Relaxed crystal structures

PdHf7Ge16O48 (P2), relaxed in r2SCAN:
{"group": "P2", "cell": {"a": 10.156, "b": 9.217, "c": 11.291, "beta": 109.66}, "sites": [["Pd", "1a", 0, 0.0906, 0], ["Hf", "1b", 0, 0.1051, 0.5], ["Hf", "1c", 0.5, 0.6052, 0], ["Hf", "1d", 0.5, 0.6059, 0.5], ["Hf", "2e", -0.0011, 0.8949, 0.2454], ["Hf", "2e", 0.4986, 0.3958, 0.2482], ["Ge", "2e", 0.1953, 0.4028, 0.9987], ["Ge", "2e", 0.1999, 0.582, 0.2464], ["Ge", "2e", 0.2006, 0.4187, 0.4994], ["Ge", "2e", 0.1994, 0.5796, 0.7523], ["Ge", "2e", 0.6994, 0.9187, 0.9959], ["Ge", "2e", 0.6997, 0.0813, 0.2499], ["Ge", "2e", 0.703, 0.9185, 0.5029], ["Ge", "2e", 0.7079, 0.0917, 0.7549], ["O", "2e", 0.1055, 0.0742, 0.1865], ["O", "2e", 0.1118, 0.9355, 0.4366], ["O", "2e", 0.1156, 0.0612, 0.6903], ["O", "2e", 0.1132, 0.9307, 0.9489], ["O", "2e", 0.6148, 0.5625, 0.1889], ["O", "2e", 0.6142, 0.4377, 0.4396], ["O", "2e", 0.6145, 0.5661, 0.6922], ["O", "2e", 0.6187, 0.4322, 0.9429], ["O", "2e", 0.1323, 0.4968, 0.3515], ["O", "2e", 0.1324, 0.5119, 0.6003], ["O", "2e", 0.1309, 0.4819, 0.8499], ["O", "2e", 0.1292, 0.4968, 0.1009], ["O", "2e", 0.6331, 0.9891, 0.3522], ["O", "2e", 0.6407, 0.0171, 0.6047], ["O", "2e", 0.6311, 0.9984, 0.8489], ["O", "2e", 0.6328, 0.004, 0.1012], ["O", "2e", 0.1498, 0.2183, 0.9807], ["O", "2e", 0.1447, 0.7614, 0.2325], ["O", "2e", 0.1458, 0.2398, 0.4895], ["O", "2e", 0.1471, 0.7591, 0.7484], ["O", "2e", 0.6434, 0.7399, 0.9838], ["O", "2e", 0.6434, 0.2592, 0.2392], ["O", "2e", 0.6474, 0.7406, 0.4943], ["O", "2e", 0.6528, 0.2695, 0.7408]]}

Hf7Ge16OsO48 (P2), relaxed in r2SCAN:
{"group": "P2", "cell": {"a": 10.186, "b": 9.237, "c": 11.307, "beta": 109.74}, "sites": [["Os", "1a", 0, 0.0946, 0], ["Hf", "1b", 0, 0.1052, 0.5], ["Hf", "1c", 0.5, 0.6052, 0], ["Hf", "1d", 0.5, 0.6061, 0.5], ["Hf", "2e", -0.0025, 0.8932, 0.2459], ["Hf", "2e", 0.4988, 0.3957, 0.2486], ["Ge", "2e", 0.1972, 0.4048, 0.9993], ["Ge", "2e", 0.2002, 0.5823, 0.2469], ["Ge", "2e", 0.2008, 0.4179, 0.4993], ["Ge", "2e", 0.1998, 0.5786, 0.7518], ["Ge", "2e", 0.6985, 0.9189, 0.9979], ["Ge", "2e", 0.6995, 0.0816, 0.2504], ["Ge", "2e", 0.7034, 0.918, 0.5032], ["Ge", "2e", 0.7054, 0.0892, 0.7544], ["O", "2e", 0.1077, 0.0699, 0.1836], ["O", "2e", 0.1119, 0.9361, 0.4366], ["O", "2e", 0.1158, 0.0612, 0.6904], ["O", "2e", 0.1156, 0.9351, 0.9455], ["O", "2e", 0.6149, 0.5619, 0.1893], ["O", "2e", 0.6143, 0.4378, 0.4398], ["O", "2e", 0.6146, 0.5652, 0.6916], ["O", "2e", 0.6175, 0.4337, 0.942], ["O", "2e", 0.1329, 0.4957, 0.3512], ["O", "2e", 0.1327, 0.5101, 0.6002], ["O", "2e", 0.1318, 0.4814, 0.8497], ["O", "2e", 0.1307, 0.4994, 0.1007], ["O", "2e", 0.6337, 0.9893, 0.3529], ["O", "2e", 0.6399, 0.0158, 0.6043], ["O", "2e", 0.6311, 0.995, 0.8491], ["O", "2e", 0.6305, 0.0051, 0.1018], ["O", "2e", 0.1506, 0.2214, 0.9857], ["O", "2e", 0.144, 0.7611, 0.2338], ["O", "2e", 0.1453, 0.2396, 0.489], ["O", "2e", 0.1465, 0.7576, 0.746], ["O", "2e", 0.6437, 0.7401, 0.9864], ["O", "2e", 0.6436, 0.2593, 0.2405], ["O", "2e", 0.6471, 0.7406, 0.4943], ["O", "2e", 0.6519, 0.2673, 0.742]]}

Hf8Ge15RuO48 (P1), relaxed in r2SCAN:
{"group": "P1", "cell": {"a": 10.079, "b": 9.359, "c": 11.335, "alpha": 89.91, "beta": 109.77, "gamma": 89.94}, "sites": [["Ru", "1a", 0.1501, 0.4401, 0.4787], ["Hf", "1a", -0.0011, 0.1082, 0.0033], ["Hf", "1a", -0.0038, 0.0972, 0.5034], ["Hf", "1a", 0.5083, 0.6053, -0.0008], ["Hf", "1a", 0.4928, 0.6006, 0.495], ["Hf", "1a", 0.0033, 0.8942, 0.2527], ["Hf", "1a", -0.0038, 0.8954, 0.7572], ["Hf", "1a", 0.5019, 0.392, 0.243], ["Hf", "1a", 0.4856, 0.3947, 0.7359], ["Ge", "1a", 0.1984, 0.4251, 0.9912], ["Ge", "1a", 0.2082, 0.6038, 0.2339], ["Ge", "1a", 0.2078, 0.6024, 0.7532], ["Ge", "1a", 0.7009, 0.9133, 1.0023], ["Ge", "1a", 0.6939, 0.0721, 0.2527], ["Ge", "1a", 0.697, 0.9068, 0.5044], ["Ge", "1a", 0.6915, 0.0802, 0.751], ["Ge", "1a", 0.7935, 0.4067, -0.0123], ["Ge", "1a", 0.801, 0.5731, 0.7424], ["Ge", "1a", 0.8008, 0.406, 0.4948], ["Ge", "1a", 0.8178, 0.5661, 0.2467], ["Ge", "1a", 0.3026, 0.9185, 0.0058], ["Ge", "1a", 0.2964, 0.0858, 0.7553], ["Ge", "1a", 0.3061, 0.9259, 0.5046], ["Ge", "1a", 0.2987, 0.0897, 0.2532], ["O", "1a", 0.1116, 0.0714, 0.194], ["O", "1a", 0.118, 0.9395, 0.4425], ["O", "1a", 0.1099, 0.0635, 0.6935], ["O", "1a", 0.115, 0.9417, 0.947], ["O", "1a", 0.6295, 0.5523, 0.1882], ["O", "1a", 0.617, 0.4365, 0.4315], ["O", "1a", 0.6146, 0.5542, 0.6822], ["O", "1a", 0.6096, 0.4361, 0.9298], ["O", "1a", 0.8793, 0.0593, 0.8133], ["O", "1a", 0.8835, 0.9307, 0.5655], ["O", "1a", 0.8808, 0.0514, 0.3137], ["O", "1a", 0.8865, 0.9375, 0.0646], ["O", "1a", 0.3912, 0.5706, 0.8087], ["O", "1a", 0.3663, 0.4506, 0.5544], ["O", "1a", 0.3903, 0.5658, 0.3017], ["O", "1a", 0.3864, 0.4401, 0.0546], ["O", "1a", 0.1178, 0.5175, 0.323], ["O", "1a", 0.1219, 0.5607, 0.5947], ["O", "1a", 0.1358, 0.4884, 0.8378], ["O", "1a", 0.1364, 0.541, 0.0817], ["O", "1a", 0.6275, 0.9922, 0.36], ["O", "1a", 0.6279, -0.0144, 0.6108], ["O", "1a", 0.6266, 0.9986, 0.8591], ["O", "1a", 0.629, -0.0186, 0.111], ["O", "1a", 0.8705, 0.4937, 0.6366], ["O", "1a", 0.8888, 0.4704, 0.3914], ["O", "1a", 0.873, 0.4857, 0.1334], ["O", "1a", 0.8688, 0.4809, 0.8838], ["O", "1a", 0.3663, 0.9898, 0.6575], ["O", "1a", 0.3675, 0.0333, 0.4083], ["O", "1a", 0.3671, 0.9905, 0.1565], ["O", "1a", 0.3658, 0.0224, 0.9082], ["O", "1a", 0.135, 0.2532, 0.9915], ["O", "1a", 0.1615, 0.7817, 0.2341], ["O", "1a", 0.1304, 0.2459, 0.4895], ["O", "1a", 0.1601, 0.7782, 0.76], ["O", "1a", 0.6565, 0.734, 0.9859], ["O", "1a", 0.6418, 0.2493, 0.2338], ["O", "1a", 0.648, 0.7295, 0.4884], ["O", "1a", 0.631, 0.2544, 0.7279], ["O", "1a", 0.8397, 0.228, 0.0068], ["O", "1a", 0.8607, 0.7482, 0.7649], ["O", "1a", 0.8453, 0.227, 0.5135], ["O", "1a", 0.875, 0.7417, 0.2677], ["O", "1a", 0.3663, 0.7448, 0.0137], ["O", "1a", 0.3443, 0.2635, 0.7588], ["O", "1a", 0.361, 0.7511, 0.5039], ["O", "1a", 0.3508, 0.266, 0.2531]]}

Hf8TiGe15O48 (P1), no spin, relaxed in r2SCAN:
{"group": "P1", "cell": {"a": 10.199, "b": 9.317, "c": 11.337, "alpha": 89.94, "beta": 109.53, "gamma": 89.81}, "sites": [["Ti", "1a", 0.1987, 0.4138, 0.4946], ["Hf", "1a", -0.0004, 0.1058, 0.0029], ["Hf", "1a", -0.0041, 0.0996, 0.5014], ["Hf", "1a", 0.502, 0.6057, -0.0025], ["Hf", "1a", 0.5014, 0.6043, 0.4971], ["Hf", "1a", 0.0008, 0.8925, 0.252], ["Hf", "1a", -0.0001, 0.8933, 0.7546], ["Hf", "1a", 0.5004, 0.3927, 0.2464], ["Hf", "1a", 0.4994, 0.394, 0.7455], ["Ge", "1a", 0.2008, 0.4186, 0.9975], ["Ge", "1a", 0.2054, 0.5909, 0.243], ["Ge", "1a", 0.2022, 0.5862, 0.751], ["Ge", "1a", 0.702, 0.9136, 1.0026], ["Ge", "1a", 0.6984, 0.0782, 0.2516], ["Ge", "1a", 0.7007, 0.9133, 0.5035], ["Ge", "1a", 0.6996, 0.0802, 0.7529], ["Ge", "1a", 0.7977, 0.4127, -0.0046], ["Ge", "1a", 0.8012, 0.5793, 0.7472], ["Ge", "1a", 0.7998, 0.4137, 0.4964], ["Ge", "1a", 0.8024, 0.5771, 0.2464], ["Ge", "1a", 0.3008, 0.9201, 0.0019], ["Ge", "1a", 0.2963, 0.0847, 0.7498], ["Ge", "1a", 0.2993, 0.9174, 0.5014], ["Ge", "1a", 0.2976, 0.0853, 0.2516], ["O", "1a", 0.113, 0.0646, 0.1925], ["O", "1a", 0.114, 0.9329, 0.442], ["O", "1a", 0.1121, 0.062, 0.6916], ["O", "1a", 0.1157, 0.9389, 0.9432], ["O", "1a", 0.6178, 0.5583, 0.1866], ["O", "1a", 0.616, 0.4366, 0.4353], ["O", "1a", 0.617, 0.5611, 0.6876], ["O", "1a", 0.6141, 0.4367, 0.9358], ["O", "1a", 0.8842, 0.0599, 0.8133], ["O", "1a", 0.8849, 0.9332, 0.5644], ["O", "1a", 0.8827, 0.0566, 0.3119], ["O", "1a", 0.8859, 0.9366, 0.0628], ["O", "1a", 0.3866, 0.5629, 0.8087], ["O", "1a", 0.3908, 0.4366, 0.5566], ["O", "1a", 0.3893, 0.5651, 0.3054], ["O", "1a", 0.3857, 0.4378, 0.0572], ["O", "1a", 0.14, 0.4921, 0.3414], ["O", "1a", 0.14, 0.5178, 0.6003], ["O", "1a", 0.1342, 0.4832, 0.8452], ["O", "1a", 0.1364, 0.5272, 0.0909], ["O", "1a", 0.632, 0.9945, 0.3574], ["O", "1a", 0.6321, -0.002, 0.6074], ["O", "1a", 0.6318, 0.9944, 0.8566], ["O", "1a", 0.6312, -0.0055, 0.1068], ["O", "1a", 0.8685, 0.4963, 0.6414], ["O", "1a", 0.8712, 0.4938, 0.3921], ["O", "1a", 0.8692, 0.4914, 0.1419], ["O", "1a", 0.8685, 0.4935, 0.8915], ["O", "1a", 0.3637, 0.9832, 0.6536], ["O", "1a", 0.3639, 0.0201, 0.4041], ["O", "1a", 0.3655, 0.9878, 0.1535], ["O", "1a", 0.3638, 0.023, 0.9035], ["O", "1a", 0.1417, 0.2442, 0.9949], ["O", "1a", 0.1521, 0.7676, 0.2403], ["O", "1a", 0.1396, 0.2323, 0.4881], ["O", "1a", 0.149, 0.763, 0.7468], ["O", "1a", 0.6502, 0.7356, 0.988], ["O", "1a", 0.6435, 0.2554, 0.2361], ["O", "1a", 0.6496, 0.7356, 0.489], ["O", "1a", 0.644, 0.2571, 0.7378], ["O", "1a", 0.8493, 0.2344, 0.0107], ["O", "1a", 0.8583, 0.7556, 0.7649], ["O", "1a", 0.8517, 0.2355, 0.5117], ["O", "1a", 0.8602, 0.7531, 0.2615], ["O", "1a", 0.3603, 0.7447, 0.0076], ["O", "1a", 0.3511, 0.261, 0.751], ["O", "1a", 0.3591, 0.7424, 0.5064], ["O", "1a", 0.3535, 0.2617, 0.257]]}
